Relaxed structures from a DFT study of these cases:
- the reaction Mo(CO)6 → Mo(CO)5* + CO on wurtzite CoO(0001) with 5.7 bridging OH per nm² (a model of cobalt's native oxide)
- Mo(CO)6 adsorbed on wurtzite CoO(0001) with 5.7 bridging OH per nm² (a model of cobalt's native oxide)

They can include metastable forms and reference structures, such as a clean host or a free molecule. Learned potentials proposed many of the starting structures, and made any amorphous part.

A slab (C6Co48H16MoO62), relaxed in r2SCAN+rVV10 with the first 40 atoms held:
133
Lattice="12.7368 0 0 -6.3684 11.0304 0 0 0 30" pbc="T T F"
H 1.754 0.906 6.001
H 8.122 0.905 6.001
H 0.161 3.662 6
H 6.529 3.664 6.001
H -1.429 6.42 6.001
H 4.937 6.42 6.001
H -3.023 9.176 6.001
H 3.343 9.178 6.001
O 1.616 0.842 6.953
O 7.983 0.842 6.953
O 4.662 0.851 7.036
O 11.029 0.853 7.035
O 0.023 3.598 6.952
O 3.07 3.609 7.035
O 6.391 3.6 6.953
O 9.437 3.61 7.036
O -1.568 6.356 6.953
O 1.477 6.366 7.036
O 4.799 6.357 6.953
O 7.845 6.368 7.035
O -3.161 9.113 6.953
O -0.115 9.124 7.035
O 3.206 9.114 6.953
O 6.253 9.126 7.036
Co -0.131 1.685 7.573
Co 6.238 1.686 7.574
Co -1.722 4.443 7.574
Co 4.645 4.444 7.574
Co -3.314 7.199 7.574
Co 3.053 7.201 7.574
Co -4.906 9.958 7.574
Co 1.46 9.959 7.574
Co 3.228 1.888 7.74
Co 9.595 1.89 7.74
Co 1.635 4.645 7.739
Co 8.002 4.647 7.74
Co 0.044 7.403 7.741
Co 6.411 7.405 7.74
Co -1.55 10.16 7.74
Co 4.818 10.162 7.739
O 6.355 1.773 9.513
O -0.081 1.899 9.513
O 4.762 4.532 9.514
O -1.675 4.657 9.513
O 3.171 7.289 9.513
O -3.266 7.412 9.512
O 1.579 10.047 9.513
O -4.859 10.173 9.514
O 3.247 1.788 9.704
O 9.541 1.921 9.701
O 1.656 4.548 9.702
O 7.952 4.678 9.701
O 0.064 7.304 9.703
O 6.359 7.437 9.704
O -1.525 10.063 9.702
O 4.771 10.194 9.702
Co 7.957 0.863 10.137
Co 1.518 0.989 10.143
Co 6.366 3.621 10.13
Co -0.073 3.745 10.134
Co 4.774 6.378 10.135
Co -1.664 6.503 10.138
Co 3.184 9.137 10.128
Co -3.255 9.26 10.126
Co 4.836 0.87 10.391
Co 11.126 1.012 10.393
Co 3.243 3.627 10.39
Co 9.536 3.768 10.394
Co 1.652 6.385 10.39
Co 7.943 6.524 10.394
Co 0.061 9.142 10.391
Co 6.354 9.284 10.4
O 8.051 0.655 12.039
O 6.458 3.414 12.031
O -0.158 3.862 12.048
O 4.864 6.172 12.039
O 3.279 8.935 12.029
O -3.334 9.365 12.041
O 1.428 1.092 12.061
O -1.751 6.614 12.053
O 4.91 0.776 12.388
O 11.084 1.08 12.387
O 3.314 3.532 12.387
O 9.496 3.832 12.393
O 1.726 6.297 12.388
O 7.902 6.586 12.39
O 0.134 9.046 12.39
O 6.316 9.347 12.402
Co 6.579 1.67 12.85
Co -0.043 2.089 12.85
Co 4.984 4.423 12.849
Co -1.633 4.836 12.847
Co 3.395 7.189 12.848
Co -3.224 7.592 12.844
Co -4.803 10.34 12.839
Co 3.178 1.635 12.865
Co 9.372 1.913 12.867
Co 1.589 4.4 12.867
Co 7.777 4.667 12.868
Co -0.004 7.149 12.87
Co 6.183 7.424 12.863
Co -1.592 9.906 12.862
Co 1.805 9.938 12.851
Co 4.593 10.19 12.864
O 2.568 0.331 14.237
O 0.95 3.125 14.242
O -0.647 5.867 14.239
O -2.252 8.642 14.249
O 7.953 1.977 14.257
O 6.356 4.711 14.257
O 4.761 7.51 14.265
O 3.176 10.224 14.267
H 1.538 2.641 14.831
H 7.809 2.736 14.834
H -0.068 5.374 14.83
H 6.238 5.466 14.843
H -1.662 8.151 14.833
H 4.583 8.295 14.797
H -3.164 10.863 14.762
H 3.039 10.988 14.84
O 12.27 0.37 15.234
O 7.907 7.158 15.485
C 6.35 10.703 16.025
C 7.599 8.013 16.181
O -2.761 10.738 17.209
C -3.807 10.296 17.321
Mo 7.053 9.477 17.504
C 5.182 8.631 17.635
O 4.145 8.159 17.693
C -6.206 10.908 18.886
C 7.711 8.272 19.038
O -0.125 0.667 19.658
O 8.071 7.602 19.888

A slab (C6Co48H16MoO62, net moment 2 μB), relaxed in r2SCAN+rVV10 with the first 40 atoms held:
133
Lattice="12.7368 0 0 -6.3684 11.0304 0 0 0 30" pbc="T T F"
H 1.754 0.906 6.001
H 8.122 0.905 6.001
H 0.161 3.662 6
H 6.529 3.664 6.001
H -1.429 6.42 6.001
H 4.937 6.42 6.001
H -3.023 9.176 6.001
H 3.343 9.178 6.001
O 1.616 0.842 6.953
O 7.983 0.842 6.953
O 4.662 0.851 7.036
O 11.029 0.853 7.035
O 0.023 3.598 6.952
O 3.07 3.609 7.035
O 6.391 3.6 6.953
O 9.437 3.61 7.036
O -1.568 6.356 6.953
O 1.477 6.366 7.036
O 4.799 6.357 6.953
O 7.845 6.368 7.035
O -3.161 9.113 6.953
O -0.115 9.124 7.035
O 3.206 9.114 6.953
O 6.253 9.126 7.036
Co -0.131 1.685 7.573
Co 6.238 1.686 7.574
Co -1.722 4.443 7.574
Co 4.645 4.444 7.574
Co -3.314 7.199 7.574
Co 3.053 7.201 7.574
Co -4.906 9.958 7.574
Co 1.46 9.959 7.574
Co 3.228 1.888 7.74
Co 9.595 1.89 7.74
Co 1.635 4.645 7.739
Co 8.002 4.647 7.74
Co 0.044 7.403 7.741
Co 6.411 7.405 7.74
Co -1.55 10.16 7.74
Co 4.818 10.162 7.739
O 6.32 1.782 9.524
O -0.047 1.88 9.512
O 4.766 4.493 9.526
O -1.679 4.656 9.505
O 3.172 7.292 9.508
O -3.266 7.41 9.502
O 1.566 10.063 9.513
O -4.869 10.188 9.514
O 3.243 1.791 9.704
O 9.54 1.919 9.699
O 1.677 4.545 9.699
O 7.919 4.665 9.7
O 0.066 7.315 9.699
O 6.348 7.423 9.69
O -1.527 10.086 9.694
O 4.743 10.189 9.688
Co 7.935 0.883 10.129
Co -0.06 3.747 10.098
Co 4.767 6.351 10.108
Co -1.658 6.505 10.129
Co 3.162 9.138 10.133
Co -3.253 9.267 10.099
Co 1.546 0.99 10.199
Co 6.36 3.602 10.198
Co 11.139 1.009 10.368
Co 9.529 3.77 10.381
Co 1.65 6.383 10.389
Co 7.943 6.521 10.376
Co 0.046 9.153 10.395
Co 6.335 9.275 10.36
Co 4.803 0.874 10.455
Co 3.237 3.605 10.458
O 8.003 0.71 12.023
O -0.173 3.822 12
O 4.835 6.175 12.006
O -1.742 6.597 12.035
O 3.223 8.936 12.022
O -3.332 9.333 11.999
O 1.503 1.089 12.102
O 6.476 3.418 12.079
O 6.271 9.307 12.339
O 4.868 0.765 12.415
O 11.115 1.041 12.352
O 3.32 3.528 12.428
O 9.504 3.834 12.372
O 1.707 6.292 12.376
O 7.92 6.594 12.356
O 0.12 9.062 12.382
Co 9.412 1.908 12.823
Co -0.017 2.05 12.812
Co 1.574 4.387 12.846
Co -1.607 4.825 12.84
Co 3.366 7.194 12.849
Co -3.21 7.58 12.832
Co 1.766 9.991 12.832
Co -4.839 10.287 12.766
Co 4.978 4.453 12.855
Co 7.806 4.684 12.87
Co -0.011 7.166 12.879
Co 6.185 7.394 12.852
Co -1.627 9.921 12.875
Co 4.576 10.158 12.861
Co 6.568 1.647 13.009
Co 3.158 1.642 13.298
O 0.86 3.137 14.179
O 6.363 4.949 14.173
O -0.648 5.874 14.219
O 4.752 7.517 14.223
O -2.248 8.61 14.222
O 3.141 10.279 14.213
O 2.434 0.055 14.274
O 8.134 1.904 14.288
O 5.429 2.339 14.561
H 9.366 0.015 14.782
C 4.242 2.252 14.771
H -0.065 5.437 14.849
H 6.235 5.675 14.794
H 4.622 8.239 14.846
H -3.38 10.506 14.813
H 1.382 2.798 14.92
H -1.689 8.147 14.856
H 8.044 2.587 14.961
O 2.139 5.46 15.918
C 2.543 4.431 16.242
C 1.529 1.62 16.692
O 0.539 1.045 16.767
Mo 3.313 2.627 16.793
C 5.096 3.57 17.145
C 4.187 0.809 17.162
O -1.685 10.816 17.289
O 6.083 4.1 17.374
C 2.88 2.964 18.723
O 2.67 3.16 19.834

A slab (C6Co48H16MoO62), relaxed in r2SCAN+rVV10 with the first 40 atoms held:
133
Lattice="12.7368 0 0 -6.3684 11.0304 0 0 0 30" pbc="T T F"
H 1.754 0.906 6.001
H 8.122 0.905 6.001
H 0.161 3.662 6
H 6.529 3.664 6.001
H -1.429 6.42 6.001
H 4.937 6.42 6.001
H -3.023 9.176 6.001
H 3.343 9.178 6.001
O 1.616 0.842 6.953
O 7.983 0.842 6.953
O 4.662 0.851 7.036
O 11.029 0.853 7.035
O 0.023 3.598 6.952
O 3.07 3.609 7.035
O 6.391 3.6 6.953
O 9.437 3.61 7.036
O -1.568 6.356 6.953
O 1.477 6.366 7.036
O 4.799 6.357 6.953
O 7.845 6.368 7.035
O -3.161 9.113 6.953
O -0.115 9.124 7.035
O 3.206 9.114 6.953
O 6.253 9.126 7.036
Co -0.131 1.685 7.573
Co 6.238 1.686 7.574
Co -1.722 4.443 7.574
Co 4.645 4.444 7.574
Co -3.314 7.199 7.574
Co 3.053 7.201 7.574
Co -4.906 9.958 7.574
Co 1.46 9.959 7.574
Co 3.228 1.888 7.74
Co 9.595 1.89 7.74
Co 1.635 4.645 7.739
Co 8.002 4.647 7.74
Co 0.044 7.403 7.741
Co 6.411 7.405 7.74
Co -1.55 10.16 7.74
Co 4.818 10.162 7.739
O -0.048 1.833 9.514
O 6.319 1.832 9.516
O -1.641 4.592 9.516
O 4.721 4.592 9.515
O 3.134 7.345 9.516
O -3.232 7.35 9.515
O -4.825 10.106 9.516
O 1.543 10.106 9.517
O 3.213 1.863 9.702
O 9.579 1.863 9.703
O 1.621 4.62 9.701
O 7.991 4.623 9.7
O 0.031 7.378 9.702
O 6.395 7.377 9.702
O -1.562 10.136 9.702
O 4.806 10.135 9.7
Co 1.561 0.925 10.125
Co 7.928 0.924 10.13
Co -0.032 3.683 10.125
Co 6.335 3.686 10.111
Co -1.623 6.442 10.125
Co 4.744 6.439 10.13
Co -3.215 9.199 10.126
Co 3.154 9.195 10.116
Co 4.787 0.941 10.409
Co 11.158 0.941 10.401
Co 3.194 3.698 10.41
Co 9.564 3.701 10.406
Co 1.604 6.454 10.409
Co 7.973 6.459 10.404
Co 0.012 9.213 10.408
Co 6.381 9.213 10.406
O 1.55 0.851 12.046
O -0.045 3.606 12.046
O 6.321 3.626 12.03
O -1.632 6.373 12.047
O -3.225 9.128 12.047
O 3.15 9.114 12.036
O 7.916 0.851 12.055
O 4.734 6.366 12.052
O 4.77 0.913 12.388
O 11.136 0.907 12.381
O 3.176 3.665 12.39
O 9.548 3.672 12.385
O 1.585 6.422 12.389
O 7.955 6.431 12.383
O -0.001 9.182 12.387
O 6.365 9.18 12.386
Co 6.407 1.852 12.73
Co -1.544 4.597 12.749
Co 1.65 10.094 12.739
Co 0.046 1.83 12.751
Co 4.819 4.591 12.76
Co 3.229 7.344 12.759
Co -3.136 7.352 12.753
Co -4.729 10.107 12.753
Co 3.046 1.772 13.037
Co 9.419 1.772 13.012
Co 1.451 4.527 13.034
Co 7.822 4.539 13.018
Co -0.134 7.289 13.037
Co 6.231 7.287 13.037
Co -1.726 10.043 13.037
Co 4.644 10.04 13.02
O 1.4 2.631 14.101
O 7.758 2.654 14.079
O -0.188 5.392 14.102
O 6.187 5.389 14.104
O 4.589 8.15 14.104
O -1.774 8.153 14.103
O -3.372 10.909 14.1
O 3.012 10.887 14.097
H 7.599 2.68 15.025
H 2.93 10.753 15.044
H 1.266 2.584 15.05
H -0.315 5.322 15.051
H 6.079 5.342 15.057
H -1.895 8.104 15.054
H 4.479 8.1 15.057
H -3.488 10.859 15.051
O 6.391 0.025 15.558
O 10.644 2.509 15.733
C 7.155 0.492 16.266
C 9.821 2.05 16.378
O 6.829 4.042 17.485
C 7.398 3.055 17.583
Mo 8.426 1.281 17.696
O 3.676 9.554 17.659
C 3.097 10.538 17.699
C 7.122 0.576 19.111
C 9.585 2.015 19.218
O 6.404 0.193 19.913
O 10.214 2.42 20.081

A slab (C6Co48H16MoO62), relaxed in r2SCAN+rVV10 with the first 40 atoms held:
133
Lattice="12.7368 0 0 -6.3684 11.0304 0 0 0 30" pbc="T T F"
H 1.754 0.906 6.001
H 8.122 0.905 6.001
H 0.161 3.662 6
H 6.529 3.664 6.001
H -1.429 6.42 6.001
H 4.937 6.42 6.001
H -3.023 9.176 6.001
H 3.343 9.178 6.001
O 1.616 0.842 6.953
O 7.983 0.842 6.953
O 4.662 0.851 7.036
O 11.029 0.853 7.035
O 0.023 3.598 6.952
O 3.07 3.609 7.035
O 6.391 3.6 6.953
O 9.437 3.61 7.036
O -1.568 6.356 6.953
O 1.477 6.366 7.036
O 4.799 6.357 6.953
O 7.845 6.368 7.035
O -3.161 9.113 6.953
O -0.115 9.124 7.035
O 3.206 9.114 6.953
O 6.253 9.126 7.036
Co -0.131 1.685 7.573
Co 6.238 1.686 7.574
Co -1.722 4.443 7.574
Co 4.645 4.444 7.574
Co -3.314 7.199 7.574
Co 3.053 7.201 7.574
Co -4.906 9.958 7.574
Co 1.46 9.959 7.574
Co 3.228 1.888 7.74
Co 9.595 1.89 7.74
Co 1.635 4.645 7.739
Co 8.002 4.647 7.74
Co 0.044 7.403 7.741
Co 6.411 7.405 7.74
Co -1.55 10.16 7.74
Co 4.818 10.162 7.739
O 6.352 1.778 9.513
O -0.085 1.903 9.514
O 4.76 4.534 9.513
O -1.674 4.659 9.513
O 3.168 7.293 9.514
O -3.269 7.417 9.513
O 1.577 10.051 9.513
O -4.861 10.172 9.512
O 3.25 1.793 9.702
O 9.546 1.923 9.702
O 1.653 4.548 9.703
O 7.946 4.681 9.701
O 0.065 7.308 9.703
O 6.358 7.438 9.701
O -1.53 10.065 9.703
O 4.765 10.197 9.703
Co 7.958 0.87 10.127
Co 1.519 0.991 10.126
Co 6.362 3.624 10.138
Co -0.076 3.749 10.144
Co 4.772 6.382 10.131
Co -1.666 6.507 10.132
Co 3.179 9.14 10.134
Co -3.259 9.264 10.137
Co 4.835 0.872 10.391
Co 11.129 1.013 10.399
Co 3.242 3.63 10.392
Co 9.533 3.772 10.392
Co 1.65 6.386 10.391
Co 7.942 6.527 10.394
Co 0.058 9.146 10.389
Co 6.349 9.284 10.394
O 8.055 0.665 12.028
O 1.442 1.095 12.041
O 6.46 3.415 12.04
O 4.866 6.174 12.032
O -1.749 6.623 12.046
O 3.271 8.931 12.038
O -0.164 3.851 12.061
O -3.344 9.374 12.053
O 4.911 0.777 12.39
O 11.091 1.077 12.402
O 3.317 3.536 12.39
O 9.491 3.842 12.385
O 1.722 6.291 12.389
O 7.904 6.593 12.392
O 0.132 9.058 12.386
O 6.309 9.347 12.391
Co -0.027 2.07 12.839
Co -1.635 4.851 12.849
Co 3.393 7.182 12.85
Co -3.224 7.596 12.846
Co 1.802 9.949 12.844
Co -4.817 10.352 12.846
Co 3.185 1.636 12.862
Co 6.582 1.668 12.852
Co 9.369 1.92 12.863
Co 1.585 4.393 12.869
Co 4.988 4.43 12.851
Co 7.781 4.673 12.867
Co -0.003 7.162 12.866
Co 6.186 7.428 12.868
Co -1.597 9.91 12.87
Co 4.589 10.184 12.863
O 2.527 0.369 14.247
O 0.971 3.091 14.24
O -0.643 5.889 14.241
O -2.238 8.626 14.237
O 7.954 1.951 14.269
O 6.363 4.735 14.259
O 4.766 7.472 14.257
O 3.166 10.27 14.263
H 9.354 0.026 14.793
H 1.605 2.594 14.77
H 7.817 2.714 14.843
H -0.056 5.406 14.832
H 6.219 5.495 14.835
H -1.659 8.134 14.829
H 4.649 8.227 14.844
H -3.254 10.91 14.834
O 10.653 3.18 15.222
O 6.275 9.945 15.509
C 11.089 2.477 16.014
C 5.949 10.8 16.196
O 1.959 2.468 17.257
C 0.906 2.038 17.353
Mo 11.754 1.242 17.503
C 9.867 0.428 17.593
O 2.45 11.012 17.626
C -1.511 2.679 18.877
C 12.355 0.027 19.051
O -1.801 3.473 19.643
O 6.31 10.38 19.91

A slab (C6Co48H16MoO62), relaxed in r2SCAN+rVV10 with the first 40 atoms held:
133
Lattice="12.7368 0 0 -6.3684 11.0304 0 0 0 30" pbc="T T F"
H 1.754 0.906 6.001
H 8.122 0.905 6.001
H 0.161 3.662 6
H 6.529 3.664 6.001
H -1.429 6.42 6.001
H 4.937 6.42 6.001
H -3.023 9.176 6.001
H 3.343 9.178 6.001
O 1.616 0.842 6.953
O 7.983 0.842 6.953
O 4.662 0.851 7.036
O 11.029 0.853 7.035
O 0.023 3.598 6.952
O 3.07 3.609 7.035
O 6.391 3.6 6.953
O 9.437 3.61 7.036
O -1.568 6.356 6.953
O 1.477 6.366 7.036
O 4.799 6.357 6.953
O 7.845 6.368 7.035
O -3.161 9.113 6.953
O -0.115 9.124 7.035
O 3.206 9.114 6.953
O 6.253 9.126 7.036
Co -0.131 1.685 7.573
Co 6.238 1.686 7.574
Co -1.722 4.443 7.574
Co 4.645 4.444 7.574
Co -3.314 7.199 7.574
Co 3.053 7.201 7.574
Co -4.906 9.958 7.574
Co 1.46 9.959 7.574
Co 3.228 1.888 7.74
Co 9.595 1.89 7.74
Co 1.635 4.645 7.739
Co 8.002 4.647 7.74
Co 0.044 7.403 7.741
Co 6.411 7.405 7.74
Co -1.55 10.16 7.74
Co 4.818 10.162 7.739
O 6.351 1.778 9.514
O -0.086 1.898 9.513
O 4.76 4.536 9.512
O -1.676 4.656 9.513
O 3.17 7.298 9.513
O -3.269 7.418 9.512
O 1.578 10.054 9.514
O -4.86 10.174 9.514
O 3.243 1.79 9.702
O 9.544 1.924 9.703
O 1.656 4.551 9.701
O 7.95 4.681 9.701
O 0.07 7.31 9.701
O 6.361 7.44 9.703
O -1.53 10.062 9.703
O 4.767 10.198 9.703
Co 7.957 0.87 10.134
Co 1.515 0.99 10.14
Co 6.364 3.625 10.131
Co -0.072 3.746 10.132
Co 4.773 6.384 10.13
Co -1.662 6.508 10.117
Co 3.181 9.144 10.138
Co -3.26 9.264 10.141
Co 4.831 0.87 10.386
Co 11.126 1.014 10.404
Co 3.242 3.629 10.387
Co 9.532 3.77 10.397
Co 1.655 6.389 10.39
Co 7.944 6.527 10.395
Co 0.06 9.147 10.391
Co 6.35 9.287 10.397
O 8.05 0.671 12.037
O 6.46 3.423 12.034
O -0.154 3.851 12.047
O 4.867 6.176 12.031
O -1.733 6.625 12.031
O 3.276 8.939 12.041
O 1.427 1.094 12.056
O -3.345 9.366 12.058
O 4.9 0.776 12.383
O 11.082 1.083 12.405
O 3.318 3.531 12.383
O 9.489 3.842 12.393
O 1.729 6.294 12.387
O 7.911 6.588 12.393
O 0.138 9.059 12.388
O 6.31 9.348 12.396
Co 6.564 1.672 12.841
Co 4.984 4.427 12.841
Co -1.628 4.849 12.814
Co -3.207 7.585 12.836
Co 3.174 1.635 12.871
Co 9.36 1.919 12.888
Co -0.039 2.079 12.858
Co 1.592 4.393 12.859
Co 7.775 4.673 12.872
Co 0.006 7.161 12.866
Co 3.398 7.19 12.851
Co 6.19 7.426 12.864
Co -1.596 9.91 12.869
Co 1.804 9.956 12.852
Co 4.597 10.193 12.873
Co -4.817 10.348 12.853
O 2.541 0.35 14.241
O 0.955 3.12 14.24
O -0.641 5.87 14.231
O -2.206 8.61 14.237
O 7.914 1.989 14.262
O 6.345 4.744 14.265
O 4.772 7.472 14.262
O 3.175 10.259 14.262
H 1.539 2.634 14.832
H 7.742 2.755 14.822
H -0.034 5.362 14.783
H 6.162 5.529 14.796
H -1.587 8.133 14.8
H -3.246 10.895 14.836
H 4.643 8.223 14.851
H 3.04 11.01 14.85
O 10.566 3.291 15.294
O 7.803 7.412 15.466
C 10.097 4.071 15.989
C 8.369 6.637 16.089
O -0.842 7.224 17.134
C -1.751 6.54 17.231
Mo 9.313 5.357 17.385
O 6.654 3.579 17.482
C 7.605 4.209 17.455
C 10.206 4.197 18.827
C 8.602 6.546 18.9
O -2.04 3.572 19.645
O 8.216 7.2 19.752

A slab (C6Co48H16MoO62), relaxed in r2SCAN+rVV10 with the first 40 atoms held:
133
Lattice="12.7368 0 0 -6.3684 11.0304 0 0 0 30" pbc="T T F"
H 1.754 0.906 6.001
H 8.122 0.905 6.001
H 0.161 3.662 6
H 6.529 3.664 6.001
H -1.429 6.42 6.001
H 4.937 6.42 6.001
H -3.023 9.176 6.001
H 3.343 9.178 6.001
O 1.616 0.842 6.953
O 7.983 0.842 6.953
O 4.662 0.851 7.036
O 11.029 0.853 7.035
O 0.023 3.598 6.952
O 3.07 3.609 7.035
O 6.391 3.6 6.953
O 9.437 3.61 7.036
O -1.568 6.356 6.953
O 1.477 6.366 7.036
O 4.799 6.357 6.953
O 7.845 6.368 7.035
O -3.161 9.113 6.953
O -0.115 9.124 7.035
O 3.206 9.114 6.953
O 6.253 9.126 7.036
Co -0.131 1.685 7.573
Co 6.238 1.686 7.574
Co -1.722 4.443 7.574
Co 4.645 4.444 7.574
Co -3.314 7.199 7.574
Co 3.053 7.201 7.574
Co -4.906 9.958 7.574
Co 1.46 9.959 7.574
Co 3.228 1.888 7.74
Co 9.595 1.89 7.74
Co 1.635 4.645 7.739
Co 8.002 4.647 7.74
Co 0.044 7.403 7.741
Co 6.411 7.405 7.74
Co -1.55 10.16 7.74
Co 4.818 10.162 7.739
O 6.353 1.778 9.513
O -0.085 1.902 9.513
O 4.761 4.534 9.513
O -1.675 4.659 9.513
O 3.168 7.293 9.513
O -3.269 7.417 9.513
O 1.577 10.05 9.513
O -4.86 10.172 9.512
O 3.25 1.792 9.702
O 9.546 1.923 9.702
O 1.653 4.547 9.703
O 7.946 4.681 9.701
O 0.064 7.308 9.703
O 6.358 7.438 9.701
O -1.53 10.064 9.703
O 4.764 10.197 9.703
Co 7.958 0.869 10.128
Co 1.519 0.99 10.125
Co 6.363 3.624 10.138
Co -0.076 3.749 10.143
Co 4.772 6.382 10.13
Co -1.666 6.506 10.134
Co 3.179 9.14 10.135
Co -3.258 9.264 10.137
Co 4.836 0.871 10.391
Co 11.129 1.013 10.399
Co 3.242 3.63 10.391
Co 9.533 3.772 10.392
Co 1.65 6.386 10.39
Co 7.942 6.528 10.394
Co 0.058 9.146 10.39
Co 6.349 9.284 10.394
O 8.055 0.664 12.029
O 1.443 1.095 12.04
O 6.459 3.414 12.039
O 4.865 6.174 12.031
O -1.75 6.622 12.048
O 3.272 8.931 12.039
O -0.164 3.851 12.061
O -3.344 9.374 12.053
O 4.91 0.776 12.39
O 11.091 1.077 12.401
O 3.318 3.536 12.388
O 9.49 3.842 12.386
O 1.721 6.292 12.387
O 7.903 6.593 12.393
O 0.133 9.057 12.388
O 6.308 9.347 12.39
Co -0.026 2.069 12.838
Co 4.987 4.43 12.85
Co -1.636 4.849 12.85
Co 3.392 7.182 12.849
Co -3.225 7.596 12.847
Co 1.803 9.948 12.848
Co -4.818 10.352 12.845
Co 3.184 1.635 12.863
Co 6.581 1.667 12.851
Co 9.368 1.92 12.863
Co 1.585 4.393 12.866
Co 7.779 4.674 12.867
Co -0.004 7.16 12.868
Co 6.184 7.428 12.868
Co -1.597 9.909 12.871
Co 4.59 10.185 12.862
O 2.523 0.371 14.249
O 0.977 3.089 14.238
O -0.643 5.885 14.241
O -2.24 8.627 14.239
O 7.951 1.952 14.268
O 6.361 4.736 14.258
O 4.764 7.47 14.257
O 3.169 10.271 14.264
H 9.359 0.027 14.794
H 1.612 2.592 14.765
H 7.813 2.715 14.841
H -0.055 5.4 14.831
H 6.217 5.495 14.834
H -1.661 8.135 14.831
H 4.646 8.224 14.845
H -3.257 10.911 14.835
O 10.688 3.109 15.204
O 6.326 9.881 15.51
C 11.12 2.407 15.998
C 5.992 10.735 16.193
O 1.99 2.414 17.233
C 0.938 1.984 17.334
Mo 11.789 1.181 17.493
C 9.909 0.351 17.6
O 2.498 10.92 17.65
C -1.475 2.628 18.857
C 6.033 11.017 19.053
O -1.761 3.429 19.617
O 6.361 10.357 19.924

A slab (C5Co48H16MoO61), relaxed in r2SCAN+rVV10 with the first 40 atoms held:
131
Lattice="12.7368 0 0 -6.3684 11.0304 0 0 0 30" pbc="T T F"
H 1.754 0.906 6.001
H 8.122 0.905 6.001
H 0.161 3.662 6
H 6.529 3.664 6.001
H -1.429 6.42 6.001
H 4.937 6.42 6.001
H -3.023 9.176 6.001
H 3.343 9.178 6.001
O 1.616 0.842 6.953
O 7.983 0.842 6.953
O 4.662 0.851 7.036
O 11.029 0.853 7.035
O 0.023 3.598 6.952
O 3.07 3.609 7.035
O 6.391 3.6 6.953
O 9.437 3.61 7.036
O -1.568 6.356 6.953
O 1.477 6.366 7.036
O 4.799 6.357 6.953
O 7.845 6.368 7.035
O -3.161 9.113 6.953
O -0.115 9.124 7.035
O 3.206 9.114 6.953
O 6.253 9.126 7.036
Co -0.131 1.685 7.573
Co 6.238 1.686 7.574
Co -1.722 4.443 7.574
Co 4.645 4.444 7.574
Co -3.314 7.199 7.574
Co 3.053 7.201 7.574
Co -4.906 9.958 7.574
Co 1.46 9.959 7.574
Co 3.228 1.888 7.74
Co 9.595 1.89 7.74
Co 1.635 4.645 7.739
Co 8.002 4.647 7.74
Co 0.044 7.403 7.741
Co 6.411 7.405 7.74
Co -1.55 10.16 7.74
Co 4.818 10.162 7.739
O 6.358 1.786 9.513
O -0.077 1.893 9.517
O 4.761 4.534 9.512
O -1.675 4.659 9.514
O 3.169 7.296 9.509
O -3.271 7.415 9.514
O 1.582 10.062 9.509
O -4.869 10.172 9.518
O 3.237 1.791 9.707
O 9.551 1.921 9.704
O 1.655 4.545 9.7
O 7.956 4.681 9.704
O 0.054 7.304 9.699
O 6.363 7.434 9.703
O -1.528 10.067 9.701
O 4.776 10.196 9.701
Co 7.961 0.875 10.141
Co 6.368 3.632 10.14
Co -0.075 3.744 10.131
Co 4.774 6.384 10.129
Co -1.672 6.504 10.143
Co 3.184 9.146 10.122
Co -3.261 9.262 10.12
Co 1.515 0.982 10.153
Co 4.838 0.881 10.377
Co 11.131 1.008 10.405
Co 3.245 3.633 10.39
Co 9.538 3.767 10.401
Co 1.648 6.388 10.374
Co 7.943 6.525 10.409
Co 0.067 9.144 10.37
Co 6.345 9.274 10.408
O 8.047 0.669 12.041
O 6.454 3.434 12.041
O -0.164 3.843 12.045
O 4.85 6.18 12.025
O 3.277 8.946 12.017
O -3.332 9.393 12.037
O 1.447 1.084 12.086
O -1.764 6.621 12.059
O 4.905 0.787 12.377
O 11.102 1.062 12.402
O 3.316 3.549 12.391
O 9.504 3.822 12.398
O 1.704 6.3 12.365
O 7.913 6.591 12.405
O 0.161 9.04 12.364
O 6.316 9.319 12.409
Co 3.184 1.657 12.848
Co -1.629 4.834 12.847
Co 3.365 7.199 12.828
Co -1.549 9.9 12.779
Co -4.829 10.326 12.833
Co 6.575 1.691 12.854
Co 9.385 1.902 12.893
Co -0.033 2.077 12.861
Co 1.583 4.413 12.854
Co 4.984 4.45 12.863
Co 7.793 4.67 12.884
Co -0.012 7.152 12.874
Co 6.172 7.387 12.918
Co -3.222 7.613 12.852
Co 1.814 9.956 12.854
Co 4.604 10.169 12.888
O 0.951 3.153 14.227
O -0.652 5.871 14.23
O 4.694 7.475 14.246
O -2.243 8.715 14.225
O 2.676 0.278 14.282
O 7.946 1.987 14.252
O 6.363 4.761 14.253
O 3.178 10.218 14.257
H -2.962 10.712 14.509
H -0.084 5.391 14.843
H 1.509 2.747 14.898
H 7.822 2.714 14.871
H 6.251 5.486 14.878
H 4.55 8.209 14.854
H -1.682 8.277 14.875
H 3.088 10.944 14.883
O 7.398 7.9 15.375
O 11.332 1.135 15.646
C 7.503 9.024 15.61
C -0.344 0.686 15.7
Mo -4.898 10.934 16.216
C 1.977 1.721 17.028
C -3.203 10.172 17.08
O 2.257 2.696 17.559
O -2.312 9.72 17.638
C -5.832 10.507 17.89
O 6.352 10.25 18.867
